Relaxed structures from a DFT study of an adlayer of atomic F on Si-terminated ZrSi2(021) (axes c < a < b)

They can include metastable forms and reference structures, such as a clean host or a free molecule. Learned potentials proposed many of the starting structures, and made any amorphous part.

A slab (F10Si36Zr18), relaxed in rev-vdW-DF2 with the first 30 atoms held:
64
Lattice="9.9472 0 0 -3.7619 9.2084 0 0 0 25" pbc="T T F"
Si 2.498 0.55 6
Si 4.559 3.619 6
Si 6.621 6.689 6
Si 7.399 1.712 6.352
Si -0.487 4.781 6.352
Si 1.575 7.851 6.352
Zr 9.669 0.187 7.045
Zr 1.783 3.256 7.045
Zr 3.845 6.326 7.045
Zr 4.782 1.242 7.301
Zr 6.844 4.311 7.301
Zr -1.041 7.381 7.301
Si -0.833 2.787 7.994
Si 1.229 5.856 7.994
Si 3.291 8.926 7.994
Si 2.007 0.879 8.345
Si 4.068 3.949 8.345
Si 6.13 7.018 8.345
Si 5.917 2.707 9.291
Si -1.969 5.777 9.291
Si 0.093 8.846 9.291
Si 8.756 0.8 9.642
Si 0.871 3.869 9.642
Si 2.932 6.939 9.642
Zr 3.141 2.345 10.335
Zr 5.202 5.414 10.335
Zr -2.683 8.484 10.335
Zr 6.14 0.33 10.591
Zr 8.202 3.4 10.591
Zr 0.316 6.469 10.591
Si 0.483 1.877 11.239
Si 2.572 4.974 11.245
Si 4.604 8.022 11.264
Si -2.451 6.04 11.627
Si -0.359 9.139 11.607
Si 5.495 3.015 11.655
Si -0.591 4.869 12.581
Si 7.303 1.821 12.704
Si 1.411 7.962 12.694
Si 2.27 2.955 12.883
Si -3.638 9.12 12.914
Si 4.401 6.033 12.998
Zr 4.543 1.363 13.515
Zr -1.284 7.5 13.559
Zr 6.708 4.359 13.753
Zr -0.264 2.553 13.914
Zr 1.713 5.548 13.859
Zr 3.746 8.605 13.913
Si 1.953 0.877 14.219
Si 3.995 3.94 14.282
Si 6.13 7.068 14.583
Si -0.807 5.125 14.925
F 1.923 7.333 15.549
F 6.941 0.797 15.603
F 1.24 1.605 15.579
F 3.029 4.587 15.566
F 5.093 8.008 15.631
F 6.017 5.74 15.666
Si 0.287 7.994 15.664
F 4.531 0.407 15.761
Si 7.133 2.52 15.77
F 8.79 2.198 15.987
F 0.07 7.69 17.223
F 6.641 2.662 17.286

A slab (F10Si36Zr18), relaxed in rev-vdW-DF2 with the first 30 atoms held:
64
Lattice="9.9472 0 0 -3.7619 9.2084 0 0 0 25" pbc="T T F"
Si 2.498 0.55 6
Si 4.559 3.619 6
Si 6.621 6.689 6
Si 7.399 1.712 6.352
Si -0.487 4.781 6.352
Si 1.575 7.851 6.352
Zr 9.669 0.187 7.045
Zr 1.783 3.256 7.045
Zr 3.845 6.326 7.045
Zr 4.782 1.242 7.301
Zr 6.844 4.311 7.301
Zr -1.041 7.381 7.301
Si -0.833 2.787 7.994
Si 1.229 5.856 7.994
Si 3.291 8.926 7.994
Si 2.007 0.879 8.345
Si 4.068 3.949 8.345
Si 6.13 7.018 8.345
Si 5.917 2.707 9.291
Si -1.969 5.777 9.291
Si 0.093 8.846 9.291
Si 8.756 0.8 9.642
Si 0.871 3.869 9.642
Si 2.932 6.939 9.642
Zr 3.141 2.345 10.335
Zr 5.202 5.414 10.335
Zr -2.683 8.484 10.335
Zr 6.14 0.33 10.591
Zr 8.202 3.4 10.591
Zr 0.316 6.469 10.591
Si 0.488 1.886 11.212
Si 2.557 4.964 11.238
Si 4.608 8.033 11.258
Si 5.511 2.999 11.636
Si -2.439 6.067 11.633
Si -0.352 9.134 11.623
Si -0.583 4.882 12.572
Si 1.44 7.951 12.677
Si 7.255 1.801 12.784
Si 2.304 2.955 12.924
Si 4.344 5.997 12.958
Si -3.608 9.057 12.973
Zr 4.56 1.363 13.524
Zr 6.697 4.412 13.633
Zr -1.211 7.486 13.593
Zr -0.295 2.548 13.86
Zr 1.705 5.522 13.87
Zr 3.773 8.55 13.965
Si 1.952 0.887 14.25
Si 4.04 3.956 14.331
Si 6.123 7.008 14.351
Si -0.743 4.982 15.058
F 2.06 7.357 15.505
F 1.167 1.574 15.593
F 3.045 4.623 15.582
F 5.121 7.603 15.629
F 4.746 0.441 15.668
Si 0.422 8.033 15.668
F 7.274 0.557 15.892
Si 7.996 2.114 15.931
F 6.624 3.053 15.935
F -1.227 5.225 16.607
F 0.281 7.822 17.244
F 8.436 2.134 17.467

A slab (F10Si36Zr18), relaxed in rev-vdW-DF2 with the first 30 atoms held:
64
Lattice="9.9472 0 0 -3.7619 9.2084 0 0 0 25" pbc="T T F"
Si 2.498 0.55 6
Si 4.559 3.619 6
Si 6.621 6.689 6
Si 7.399 1.712 6.352
Si -0.487 4.781 6.352
Si 1.575 7.851 6.352
Zr 9.669 0.187 7.045
Zr 1.783 3.256 7.045
Zr 3.845 6.326 7.045
Zr 4.782 1.242 7.301
Zr 6.844 4.311 7.301
Zr -1.041 7.381 7.301
Si -0.833 2.787 7.994
Si 1.229 5.856 7.994
Si 3.291 8.926 7.994
Si 2.007 0.879 8.345
Si 4.068 3.949 8.345
Si 6.13 7.018 8.345
Si 5.917 2.707 9.291
Si -1.969 5.777 9.291
Si 0.093 8.846 9.291
Si 8.756 0.8 9.642
Si 0.871 3.869 9.642
Si 2.932 6.939 9.642
Zr 3.141 2.345 10.335
Zr 5.202 5.414 10.335
Zr -2.683 8.484 10.335
Zr 6.14 0.33 10.591
Zr 8.202 3.4 10.591
Zr 0.316 6.469 10.591
Si 2.551 4.941 11.243
Si 0.494 1.886 11.263
Si 4.619 8.041 11.258
Si 5.476 2.974 11.631
Si -2.429 6.095 11.63
Si -0.366 9.159 11.622
Si -0.59 4.908 12.567
Si 1.424 7.946 12.684
Si 7.215 1.804 12.805
Si 4.3 5.983 12.924
Si 2.284 2.926 12.96
Si -3.586 9.119 12.994
Zr 6.649 4.444 13.542
Zr 4.504 1.356 13.577
Zr -1.257 7.569 13.586
Zr -0.354 2.597 13.903
Zr 1.691 5.521 13.888
Zr 3.76 8.542 13.938
Si 6.082 7.017 14.275
Si 4.065 3.947 14.356
Si 1.784 0.987 14.532
Si -1.275 5.304 15.202
F 0.333 4.42 15.399
F 3.064 4.676 15.565
F 1.841 7.202 15.62
F 5.138 7.491 15.612
F 4.839 0.404 15.659
Si 0.325 8.074 15.669
F 7.424 0.354 15.908
Si 8.14 1.906 16.148
F 6.761 2.702 16.468
F -1.498 5.365 16.801
F 0.042 7.971 17.236
F 8.794 1.677 17.592

A slab (F12Si36Zr18), relaxed in rev-vdW-DF2 with the first 30 atoms held:
66
Lattice="9.9472 0 0 -3.7619 9.2084 0 0 0 25" pbc="T T F"
Si 2.498 0.55 6
Si 4.559 3.619 6
Si 6.621 6.689 6
Si 7.399 1.712 6.352
Si -0.487 4.781 6.352
Si 1.575 7.851 6.352
Zr 9.669 0.187 7.045
Zr 1.783 3.256 7.045
Zr 3.845 6.326 7.045
Zr 4.782 1.242 7.301
Zr 6.844 4.311 7.301
Zr -1.041 7.381 7.301
Si -0.833 2.787 7.994
Si 1.229 5.856 7.994
Si 3.291 8.926 7.994
Si 2.007 0.879 8.345
Si 4.068 3.949 8.345
Si 6.13 7.018 8.345
Si 5.917 2.707 9.291
Si -1.969 5.777 9.291
Si 0.093 8.846 9.291
Si 8.756 0.8 9.642
Si 0.871 3.869 9.642
Si 2.932 6.939 9.642
Zr 3.141 2.345 10.335
Zr 5.202 5.414 10.335
Zr -2.683 8.484 10.335
Zr 6.14 0.33 10.591
Zr 8.202 3.4 10.591
Zr 0.316 6.469 10.591
Si 0.511 1.906 11.243
Si 2.558 4.96 11.258
Si 4.598 8.025 11.255
Si 5.484 2.962 11.64
Si -2.434 6.048 11.606
Si -0.351 9.146 11.623
Si -0.596 4.881 12.595
Si 7.331 1.812 12.687
Si 1.419 7.958 12.711
Si 2.338 2.99 12.926
Si 4.29 6.056 12.917
Si -3.637 9.094 12.92
Zr -1.311 7.496 13.542
Zr 4.548 1.343 13.596
Zr 6.618 4.409 13.605
Zr -0.247 2.591 13.916
Zr 1.675 5.543 13.919
Zr 3.764 8.643 13.888
Si 1.924 0.858 14.2
Si 6.04 7.043 14.343
Si 4.095 4.01 14.532
Si -1.453 5.396 15.308
F 0.187 4.495 15.391
F 6.981 0.885 15.538
F 1.173 1.581 15.551
F 3.997 2.625 15.55
Si 7.051 2.66 15.636
F 3.072 4.877 15.608
F 5.057 7.728 15.605
F 4.659 0.184 15.7
Si 0.092 7.919 15.732
F 1.532 6.983 15.782
F 8.714 2.406 15.938
F -1.592 5.421 16.915
F 6.494 2.774 17.128
F -0.309 7.911 17.277

A slab (F12Si36Zr18), relaxed in rev-vdW-DF2 with the first 30 atoms held:
66
Lattice="9.9472 0 0 -3.7619 9.2084 0 0 0 25" pbc="T T F"
Si 2.498 0.55 6
Si 4.559 3.619 6
Si 6.621 6.689 6
Si 7.399 1.712 6.352
Si -0.487 4.781 6.352
Si 1.575 7.851 6.352
Zr 9.669 0.187 7.045
Zr 1.783 3.256 7.045
Zr 3.845 6.326 7.045
Zr 4.782 1.242 7.301
Zr 6.844 4.311 7.301
Zr -1.041 7.381 7.301
Si -0.833 2.787 7.994
Si 1.229 5.856 7.994
Si 3.291 8.926 7.994
Si 2.007 0.879 8.345
Si 4.068 3.949 8.345
Si 6.13 7.018 8.345
Si 5.917 2.707 9.291
Si -1.969 5.777 9.291
Si 0.093 8.846 9.291
Si 8.756 0.8 9.642
Si 0.871 3.869 9.642
Si 2.932 6.939 9.642
Zr 3.141 2.345 10.335
Zr 5.202 5.414 10.335
Zr -2.683 8.484 10.335
Zr 6.14 0.33 10.591
Zr 8.202 3.4 10.591
Zr 0.316 6.469 10.591
Si 0.487 1.884 11.236
Si 2.567 4.973 11.244
Si 4.61 8.028 11.258
Si 5.498 3.002 11.643
Si -2.438 6.033 11.639
Si -0.35 9.131 11.609
Si -0.592 4.863 12.589
Si 7.317 1.831 12.7
Si 1.413 7.948 12.718
Si 2.263 2.948 12.867
Si -3.628 9.12 12.914
Si 4.353 6.04 12.973
Zr 4.548 1.361 13.515
Zr -1.31 7.496 13.586
Zr 6.663 4.372 13.708
Zr -0.248 2.566 13.923
Zr 1.69 5.53 13.879
Zr 3.764 8.64 13.901
Si 1.956 0.878 14.235
Si 3.987 3.933 14.259
Si 6.075 7.087 14.556
Si -1.257 5.391 15.291
F 0.306 4.463 15.411
F 6.993 0.839 15.583
F 1.193 1.607 15.574
F 3.062 4.595 15.553
F 5.877 5.756 15.63
F 5.088 8.058 15.627
F 4.597 0.395 15.721
Si 7.091 2.577 15.718
F 1.757 7.206 15.655
Si 0.22 8.026 15.685
F 8.757 2.345 15.986
F -1.463 5.375 16.891
F 6.526 2.709 17.205
F -0.087 7.883 17.248

A slab (F12Si36Zr18), relaxed in rev-vdW-DF2 with the first 30 atoms held:
66
Lattice="9.9472 0 0 -3.7619 9.2084 0 0 0 25" pbc="T T F"
Si 2.498 0.55 6
Si 4.559 3.619 6
Si 6.621 6.689 6
Si 7.399 1.712 6.352
Si -0.487 4.781 6.352
Si 1.575 7.851 6.352
Zr 9.669 0.187 7.045
Zr 1.783 3.256 7.045
Zr 3.845 6.326 7.045
Zr 4.782 1.242 7.301
Zr 6.844 4.311 7.301
Zr -1.041 7.381 7.301
Si -0.833 2.787 7.994
Si 1.229 5.856 7.994
Si 3.291 8.926 7.994
Si 2.007 0.879 8.345
Si 4.068 3.949 8.345
Si 6.13 7.018 8.345
Si 5.917 2.707 9.291
Si -1.969 5.777 9.291
Si 0.093 8.846 9.291
Si 8.756 0.8 9.642
Si 0.871 3.869 9.642
Si 2.932 6.939 9.642
Zr 3.141 2.345 10.335
Zr 5.202 5.414 10.335
Zr -2.683 8.484 10.335
Zr 6.14 0.33 10.591
Zr 8.202 3.4 10.591
Zr 0.316 6.469 10.591
Si 0.497 1.906 11.264
Si 2.558 4.956 11.251
Si 4.597 8.025 11.258
Si 5.48 2.958 11.624
Si -2.431 6.077 11.607
Si -0.348 9.15 11.622
Si -0.576 4.904 12.574
Si 1.434 7.955 12.694
Si 7.222 1.832 12.827
Si 2.351 2.995 12.948
Si 4.278 6.063 12.895
Si -3.641 9.1 12.942
Zr 6.627 4.468 13.517
Zr 4.542 1.342 13.601
Zr -1.281 7.519 13.551
Zr -0.365 2.607 13.936
Zr 1.687 5.538 13.904
Zr 3.78 8.597 13.936
Si 1.899 0.892 14.229
Si 6.074 7.011 14.294
Si 4.16 3.993 14.576
Si -1.364 5.286 15.235
F 0.279 4.402 15.385
F 4.867 0.183 15.604
F 1.134 1.583 15.577
F 4.059 2.6 15.566
F 3.091 4.853 15.596
F 5.132 7.521 15.616
Si 0.202 7.951 15.702
F 1.617 6.977 15.762
F 7.392 0.35 15.948
Si 8.036 1.936 16.138
F 6.657 2.676 16.532
F -1.499 5.384 16.843
F -0.176 8.005 17.249
F 8.797 1.749 17.535

A slab (F12Si36Zr18), relaxed in rev-vdW-DF2 with the first 30 atoms held:
66
Lattice="9.9472 0 0 -3.7619 9.2084 0 0 0 25" pbc="T T F"
Si 2.498 0.55 6
Si 4.559 3.619 6
Si 6.621 6.689 6
Si 7.399 1.712 6.352
Si -0.487 4.781 6.352
Si 1.575 7.851 6.352
Zr 9.669 0.187 7.045
Zr 1.783 3.256 7.045
Zr 3.845 6.326 7.045
Zr 4.782 1.242 7.301
Zr 6.844 4.311 7.301
Zr -1.041 7.381 7.301
Si -0.833 2.787 7.994
Si 1.229 5.856 7.994
Si 3.291 8.926 7.994
Si 2.007 0.879 8.345
Si 4.068 3.949 8.345
Si 6.13 7.018 8.345
Si 5.917 2.707 9.291
Si -1.969 5.777 9.291
Si 0.093 8.846 9.291
Si 8.756 0.8 9.642
Si 0.871 3.869 9.642
Si 2.932 6.939 9.642
Zr 3.141 2.345 10.335
Zr 5.202 5.414 10.335
Zr -2.683 8.484 10.335
Zr 6.14 0.33 10.591
Zr 8.202 3.4 10.591
Zr 0.316 6.469 10.591
Si 0.495 1.909 11.267
Si 2.581 4.979 11.281
Si 4.604 8.02 11.261
Si 5.478 2.992 11.633
Si -2.469 6.104 11.616
Si -0.38 9.154 11.621
Si -0.633 4.9 12.562
Si 1.39 7.959 12.675
Si 7.184 1.862 12.838
Si 2.263 2.99 12.909
Si -3.673 9.096 12.92
Si 4.308 6.043 12.967
Zr 4.491 1.381 13.573
Zr 6.627 4.508 13.57
Zr -1.326 7.526 13.59
Zr -0.399 2.601 13.934
Zr 1.605 5.555 13.894
Zr 3.754 8.594 13.904
Si 1.861 0.894 14.203
Si 5.993 7.219 14.478
Si 4.099 4.005 14.639
Si -1.319 5.314 15.236
F 0.265 4.399 15.403
F 4.985 0.184 15.53
F 4.031 2.549 15.522
F 1.158 1.614 15.564
F 5.436 4.506 15.581
F 2.938 4.765 15.591
F 1.629 6.972 15.75
Si 0.245 7.994 15.678
F 7.591 0.129 15.988
Si 8.136 1.764 16.202
F 6.729 2.384 16.67
F -1.544 5.345 16.835
F -0.105 8.101 17.23
F 8.969 1.579 17.556

A slab (F14Si36Zr18), relaxed in rev-vdW-DF2 with the first 30 atoms held:
68
Lattice="9.9472 0 0 -3.7619 9.2084 0 0 0 25" pbc="T T F"
Si 2.498 0.55 6
Si 4.559 3.619 6
Si 6.621 6.689 6
Si 7.399 1.712 6.352
Si -0.487 4.781 6.352
Si 1.575 7.851 6.352
Zr 9.669 0.187 7.045
Zr 1.783 3.256 7.045
Zr 3.845 6.326 7.045
Zr 4.782 1.242 7.301
Zr 6.844 4.311 7.301
Zr -1.041 7.381 7.301
Si -0.833 2.787 7.994
Si 1.229 5.856 7.994
Si 3.291 8.926 7.994
Si 2.007 0.879 8.345
Si 4.068 3.949 8.345
Si 6.13 7.018 8.345
Si 5.917 2.707 9.291
Si -1.969 5.777 9.291
Si 0.093 8.846 9.291
Si 8.756 0.8 9.642
Si 0.871 3.869 9.642
Si 2.932 6.939 9.642
Zr 3.141 2.345 10.335
Zr 5.202 5.414 10.335
Zr -2.683 8.484 10.335
Zr 6.14 0.33 10.591
Zr 8.202 3.4 10.591
Zr 0.316 6.469 10.591
Si 4.598 8.035 11.25
Si 0.496 1.914 11.279
Si 2.554 4.94 11.252
Si 5.482 2.969 11.639
Si -2.43 6.109 11.619
Si -0.386 9.137 11.625
Si -0.624 4.921 12.57
Si 1.416 7.953 12.635
Si 7.193 1.845 12.877
Si 2.269 2.986 12.896
Si 4.254 5.997 12.883
Si -3.634 9.2 12.963
Zr 6.651 4.492 13.548
Zr 4.451 1.355 13.583
Zr -1.232 7.512 13.664
Zr -0.38 2.655 13.942
Zr 1.642 5.549 13.854
Zr 3.735 8.557 13.925
Si 6.013 7.083 14.116
Si 1.84 0.871 14.472
Si 4.099 3.99 14.632
Si -1.278 5.301 15.253
F 0.309 4.459 15.418
F 4.073 2.565 15.547
F 5.444 4.54 15.534
F 5.071 0.272 15.582
F 1.194 1.997 15.567
F 2.939 4.754 15.576
F 2.03 7.136 15.569
F 5.213 7.383 15.566
Si 0.518 7.981 15.64
F -2.147 8.827 15.638
F 7.595 0.27 15.944
Si 8.165 1.874 16.213
F 6.776 2.509 16.71
F -1.557 5.317 16.841
F 0.246 7.888 17.208
F 9.002 1.635 17.558

A slab (F14Si36Zr18), relaxed in rev-vdW-DF2 with the first 30 atoms held:
68
Lattice="9.9472 0 0 -3.7619 9.2084 0 0 0 25" pbc="T T F"
Si 2.498 0.55 6
Si 4.559 3.619 6
Si 6.621 6.689 6
Si 7.399 1.712 6.352
Si -0.487 4.781 6.352
Si 1.575 7.851 6.352
Zr 9.669 0.187 7.045
Zr 1.783 3.256 7.045
Zr 3.845 6.326 7.045
Zr 4.782 1.242 7.301
Zr 6.844 4.311 7.301
Zr -1.041 7.381 7.301
Si -0.833 2.787 7.994
Si 1.229 5.856 7.994
Si 3.291 8.926 7.994
Si 2.007 0.879 8.345
Si 4.068 3.949 8.345
Si 6.13 7.018 8.345
Si 5.917 2.707 9.291
Si -1.969 5.777 9.291
Si 0.093 8.846 9.291
Si 8.756 0.8 9.642
Si 0.871 3.869 9.642
Si 2.932 6.939 9.642
Zr 3.141 2.345 10.335
Zr 5.202 5.414 10.335
Zr -2.683 8.484 10.335
Zr 6.14 0.33 10.591
Zr 8.202 3.4 10.591
Zr 0.316 6.469 10.591
Si 0.538 1.91 11.273
Si 2.582 4.973 11.268
Si 4.601 8.006 11.28
Si -2.436 6.061 11.633
Si -0.384 9.161 11.647
Si 5.443 3.019 11.678
Si -0.612 4.893 12.604
Si 7.277 1.836 12.701
Si 1.349 7.966 12.716
Si 4.255 6.028 12.849
Si 2.275 2.99 12.854
Si -3.669 9.033 12.959
Zr 4.512 1.409 13.62
Zr -1.311 7.489 13.643
Zr 6.597 4.458 13.726
Zr -0.278 2.582 13.877
Zr 1.675 5.539 13.858
Zr 3.692 8.616 13.853
Si 1.927 0.905 14.136
Si 5.94 6.987 14.579
Si -1.314 5.301 15.317
F 0.284 4.412 15.372
F 7.066 0.833 15.537
F 1.214 1.6 15.506
F 3.04 4.878 15.499
F 4.054 2.656 15.645
Si 4.627 4.245 15.589
F 4.611 7.524 15.59
F 4.711 0.245 15.718
Si 7.16 2.587 15.675
F 1.709 7.065 15.716
F -2.92 7.702 15.668
Si 0.238 7.933 15.756
F 8.817 2.334 15.947
F -1.413 5.338 16.926
F 4.828 4.628 17.127
F 6.664 2.63 17.194
F -0.114 7.862 17.309

A slab (F14Si36Zr18), relaxed in rev-vdW-DF2 with the first 30 atoms held:
68
Lattice="9.9472 0 0 -3.7619 9.2084 0 0 0 25" pbc="T T F"
Si 2.498 0.55 6
Si 4.559 3.619 6
Si 6.621 6.689 6
Si 7.399 1.712 6.352
Si -0.487 4.781 6.352
Si 1.575 7.851 6.352
Zr 9.669 0.187 7.045
Zr 1.783 3.256 7.045
Zr 3.845 6.326 7.045
Zr 4.782 1.242 7.301
Zr 6.844 4.311 7.301
Zr -1.041 7.381 7.301
Si -0.833 2.787 7.994
Si 1.229 5.856 7.994
Si 3.291 8.926 7.994
Si 2.007 0.879 8.345
Si 4.068 3.949 8.345
Si 6.13 7.018 8.345
Si 5.917 2.707 9.291
Si -1.969 5.777 9.291
Si 0.093 8.846 9.291
Si 8.756 0.8 9.642
Si 0.871 3.869 9.642
Si 2.932 6.939 9.642
Zr 3.141 2.345 10.335
Zr 5.202 5.414 10.335
Zr -2.683 8.484 10.335
Zr 6.14 0.33 10.591
Zr 8.202 3.4 10.591
Zr 0.316 6.469 10.591
Si 4.608 8.037 11.234
Si 0.496 1.896 11.252
Si 2.542 4.942 11.252
Si 5.454 2.976 11.634
Si -2.393 6.073 11.618
Si -0.394 9.154 11.629
Si 1.417 7.993 12.632
Si -0.635 4.943 12.782
Si 4.28 6.052 12.825
Si 7.176 1.838 12.85
Si 2.298 3.034 12.946
Si -3.598 9.116 12.945
Zr 6.614 4.477 13.5
Zr 4.468 1.36 13.612
Zr -1.265 7.532 13.612
Zr -0.388 2.512 13.907
Zr 1.741 5.603 13.889
Zr 3.752 8.574 13.899
Si 6.034 6.999 14.212
Si 1.862 0.912 14.428
Si 4.16 4.016 14.512
F 2.194 7.323 15.488
F 5.125 7.574 15.539
F 1.213 1.954 15.604
F 4.104 2.669 15.562
F 3.207 4.939 15.566
F -2.009 8.804 15.577
F 4.718 0.285 15.678
Si 0.546 7.869 15.688
F 7.176 0.264 15.912
F 0.726 5.235 15.939
Si -0.665 4.266 16.023
F -1.853 5.388 16.025
Si 8.138 1.648 16.097
F 6.937 2.638 16.572
F 0.364 7.648 17.255
F 8.911 1.182 17.414
F -0.533 3.903 17.575

A slab (F14Si36Zr18), relaxed in rev-vdW-DF2 with the first 30 atoms held:
68
Lattice="9.9472 0 0 -3.7619 9.2084 0 0 0 25" pbc="T T F"
Si 2.498 0.55 6
Si 4.559 3.619 6
Si 6.621 6.689 6
Si 7.399 1.712 6.352
Si -0.487 4.781 6.352
Si 1.575 7.851 6.352
Zr 9.669 0.187 7.045
Zr 1.783 3.256 7.045
Zr 3.845 6.326 7.045
Zr 4.782 1.242 7.301
Zr 6.844 4.311 7.301
Zr -1.041 7.381 7.301
Si -0.833 2.787 7.994
Si 1.229 5.856 7.994
Si 3.291 8.926 7.994
Si 2.007 0.879 8.345
Si 4.068 3.949 8.345
Si 6.13 7.018 8.345
Si 5.917 2.707 9.291
Si -1.969 5.777 9.291
Si 0.093 8.846 9.291
Si 8.756 0.8 9.642
Si 0.871 3.869 9.642
Si 2.932 6.939 9.642
Zr 3.141 2.345 10.335
Zr 5.202 5.414 10.335
Zr -2.683 8.484 10.335
Zr 6.14 0.33 10.591
Zr 8.202 3.4 10.591
Zr 0.316 6.469 10.591
Si 0.526 1.903 11.275
Si 2.592 4.974 11.27
Si 4.603 8.009 11.292
Si -0.365 9.148 11.633
Si 5.422 3.06 11.689
Si -2.421 6.072 11.66
Si -0.598 4.876 12.612
Si 7.2 1.866 12.696
Si 1.41 7.91 12.664
Si 2.25 2.976 12.852
Si 4.27 6.043 12.876
Si -3.635 9.024 12.93
Zr 4.527 1.379 13.568
Zr -1.22 7.547 13.661
Zr -0.361 2.498 13.818
Zr 6.666 4.475 13.793
Zr 1.697 5.488 13.885
Zr 3.732 8.669 13.873
Si 1.913 0.952 14.154
Si 5.983 7.013 14.6
F 5.6 0.007 15.319
Si -1.19 5.385 15.328
F 8.205 1.262 15.4
F 0.288 4.361 15.395
F 1.074 1.605 15.494
F 3.089 4.715 15.496
F 4.095 2.475 15.585
Si 4.667 4.084 15.596
F 4.662 7.565 15.616
F -2.835 7.772 15.628
Si 0.543 8.008 15.61
F 1.743 6.824 15.807
Si 7.351 2.754 15.946
F 6.301 1.992 16.888
F -1.179 5.73 16.904
F 8.508 3.088 17.02
F 0.258 8.428 17.12
F 4.849 4.377 17.16

A slab (F16Si36Zr18), relaxed in rev-vdW-DF2 with the first 30 atoms held:
70
Lattice="9.9472 0 0 -3.7619 9.2084 0 0 0 25" pbc="T T F"
Si 2.498 0.55 6
Si 4.559 3.619 6
Si 6.621 6.689 6
Si 7.399 1.712 6.352
Si -0.487 4.781 6.352
Si 1.575 7.851 6.352
Zr 9.669 0.187 7.045
Zr 1.783 3.256 7.045
Zr 3.845 6.326 7.045
Zr 4.782 1.242 7.301
Zr 6.844 4.311 7.301
Zr -1.041 7.381 7.301
Si -0.833 2.787 7.994
Si 1.229 5.856 7.994
Si 3.291 8.926 7.994
Si 2.007 0.879 8.345
Si 4.068 3.949 8.345
Si 6.13 7.018 8.345
Si 5.917 2.707 9.291
Si -1.969 5.777 9.291
Si 0.093 8.846 9.291
Si 8.756 0.8 9.642
Si 0.871 3.869 9.642
Si 2.932 6.939 9.642
Zr 3.141 2.345 10.335
Zr 5.202 5.414 10.335
Zr -2.683 8.484 10.335
Zr 6.14 0.33 10.591
Zr 8.202 3.4 10.591
Zr 0.316 6.469 10.591
Si 0.48 1.848 11.278
Si 2.586 4.99 11.264
Si 4.636 8.04 11.271
Si 5.452 3.029 11.631
Si -0.35 9.15 11.642
Si -2.465 6.136 11.711
Si -0.596 4.86 12.56
Si 7.166 1.811 12.703
Si 1.392 7.964 12.794
Si 2.223 2.946 12.886
Si 4.272 6.062 12.871
Si -3.642 9.063 12.857
Zr 4.521 1.419 13.572
Zr 6.674 4.427 13.713
Zr -1.274 7.635 13.701
Zr -0.45 2.473 13.833
Zr 1.649 5.495 13.893
Zr 3.815 8.623 13.893
Si 4.073 4.054 14.24
Si 1.877 1.033 14.41
Si -1.111 5.212 15.112
F 0.317 4.145 15.346
F 0.569 1.36 15.496
F 7.915 1.436 15.494
F 3.115 4.606 15.539
F 4.944 7.405 15.479
F 5.053 0.569 15.597
F 2.926 1.688 15.563
Si 6.195 6.296 15.624
F -2.653 7.582 15.643
F -0.285 8.106 15.829
F 1.481 6.6 15.925
Si 7.13 2.938 16.009
F 2.942 8.342 16.015
Si 1.3 8.238 16.278
F -1.057 5.678 16.663
F 5.914 2.468 16.94
F 8.259 3.213 17.126
F 6.023 5.957 17.177
F 1.203 8.385 17.835

A slab (F16Si36Zr18), relaxed in rev-vdW-DF2 with the first 30 atoms held:
70
Lattice="9.9472 0 0 -3.7619 9.2084 0 0 0 25" pbc="T T F"
Si 2.498 0.55 6
Si 4.559 3.619 6
Si 6.621 6.689 6
Si 7.399 1.712 6.352
Si -0.487 4.781 6.352
Si 1.575 7.851 6.352
Zr 9.669 0.187 7.045
Zr 1.783 3.256 7.045
Zr 3.845 6.326 7.045
Zr 4.782 1.242 7.301
Zr 6.844 4.311 7.301
Zr -1.041 7.381 7.301
Si -0.833 2.787 7.994
Si 1.229 5.856 7.994
Si 3.291 8.926 7.994
Si 2.007 0.879 8.345
Si 4.068 3.949 8.345
Si 6.13 7.018 8.345
Si 5.917 2.707 9.291
Si -1.969 5.777 9.291
Si 0.093 8.846 9.291
Si 8.756 0.8 9.642
Si 0.871 3.869 9.642
Si 2.932 6.939 9.642
Zr 3.141 2.345 10.335
Zr 5.202 5.414 10.335
Zr -2.683 8.484 10.335
Zr 6.14 0.33 10.591
Zr 8.202 3.4 10.591
Zr 0.316 6.469 10.591
Si 0.479 1.848 11.279
Si 2.587 4.991 11.264
Si 4.637 8.04 11.271
Si 5.452 3.029 11.63
Si -0.35 9.149 11.642
Si -2.464 6.136 11.711
Si -0.595 4.859 12.56
Si 7.166 1.811 12.701
Si 1.392 7.963 12.794
Si 2.223 2.945 12.888
Si 4.272 6.06 12.872
Si -3.641 9.062 12.857
Zr 4.522 1.419 13.57
Zr 6.673 4.426 13.712
Zr -1.275 7.635 13.701
Zr -0.451 2.473 13.834
Zr 1.65 5.495 13.893
Zr 3.814 8.623 13.893
Si 4.072 4.052 14.242
Si 1.877 1.034 14.414
Si -1.112 5.21 15.111
F 0.317 4.145 15.345
F 0.564 1.359 15.496
F 7.906 1.431 15.491
F 3.115 4.608 15.54
F 4.943 7.405 15.481
F 5.049 0.57 15.598
F 2.92 1.688 15.571
Si 6.194 6.294 15.623
F -2.653 7.58 15.642
F -0.286 8.105 15.826
F 1.48 6.601 15.924
Si 7.126 2.937 16.007
F 2.939 8.344 16.013
Si 1.298 8.239 16.277
F -1.056 5.676 16.662
F 5.912 2.47 16.943
F 8.261 3.207 17.12
F 6.022 5.954 17.176
F 1.201 8.386 17.834
